Relaxed structures: P4/mbm Nb3B2(100) on P63/mmc BN(0001)

4 cells of Nb3B2(100) on 15 of BN(0001), with [012] along [7-5-20]; the film is strained by +1.0% and −1.2% in the plane and +0.4% along its normal. The learned potential PET-MAD placed the film on the substrate, for up to three pairs of terminations. DFT then relaxed up to 6 Å on each side of the interface, with the rest of the substrate held and the rest of the film rigid, and the same atoms of each slab alone.

The strained slab of P4/mbm Nb3B2(100) alone (32 B and 48 Nb atoms), relaxed in r2SCAN+rVV10:
80
Lattice="-2.5023 8.6682 0 -8.758 -2.1671 0 0 0 25.6" pbc="T T F"
B -8.218 0.133 7.078
B -2.275 3.926 7.078
B -5.09 5.551 7.078
B -7.905 7.176 7.078
Nb -1.679 1.708 7.31
Nb -4.494 3.333 7.31
Nb -7.309 4.959 7.31
Nb -10.124 6.584 7.31
Nb -6.095 0.56 8.057
Nb -8.91 2.186 8.057
Nb -2.967 5.978 8.057
Nb -5.782 7.603 8.057
B -3.796 1.292 8.582
B -6.611 2.917 8.582
B -9.426 4.542 8.582
B -3.483 8.334 8.582
Nb -8.537 -0.419 9.282
Nb -2.594 3.373 9.282
Nb -5.409 4.998 9.282
Nb -8.224 6.624 9.282
B -4.482 0.103 9.832
B -7.297 1.728 9.832
B -10.112 3.354 9.832
B -4.169 7.146 9.832
Nb -2.204 0.798 10.361
Nb -5.019 2.423 10.361
Nb -7.834 4.048 10.361
Nb -10.649 5.674 10.361
Nb -6.557 -0.241 11.22
Nb -9.372 1.385 11.22
Nb -3.429 5.177 11.22
Nb -6.244 6.802 11.22
B -8.869 -0.995 11.694
B -2.926 2.797 11.694
B -5.741 4.423 11.694
B -8.556 6.048 11.694
Nb -4.162 0.656 12.351
Nb -6.977 2.281 12.351
Nb -9.792 3.906 12.351
Nb -3.849 7.699 12.351
B -8.214 0.142 13.007
B -2.271 3.935 13.007
B -5.086 5.56 13.007
B -7.901 7.185 13.007
Nb -1.749 1.585 13.442
Nb -4.564 3.21 13.442
Nb -7.379 4.835 13.442
Nb -10.194 6.461 13.442
Nb -6.129 0.499 14.337
Nb -8.944 2.125 14.337
Nb -3.001 5.917 14.337
Nb -5.816 7.542 14.337
B -3.841 1.211 14.762
B -6.656 2.836 14.762
B -9.471 4.461 14.762
B -3.528 8.254 14.762
Nb -8.537 -0.419 15.453
Nb -2.594 3.373 15.453
Nb -5.409 4.999 15.453
Nb -8.224 6.624 15.453
B -4.515 0.045 16.143
B -7.33 1.67 16.143
B -10.145 3.295 16.143
B -4.202 7.088 16.143
Nb -2.228 0.754 16.524
Nb -5.043 2.379 16.524
Nb -7.858 4.004 16.524
Nb -10.673 5.63 16.524
Nb -6.599 -0.319 17.409
Nb -9.414 1.307 17.409
Nb -3.472 5.099 17.409
Nb -6.287 6.724 17.409
B -8.936 -1.109 17.668
B -2.993 2.683 17.668
B -5.808 4.308 17.668
B -8.623 5.934 17.668
Nb -4.088 0.779 18.489
Nb -6.904 2.404 18.489
Nb -9.719 4.029 18.489
Nb -3.776 7.822 18.489
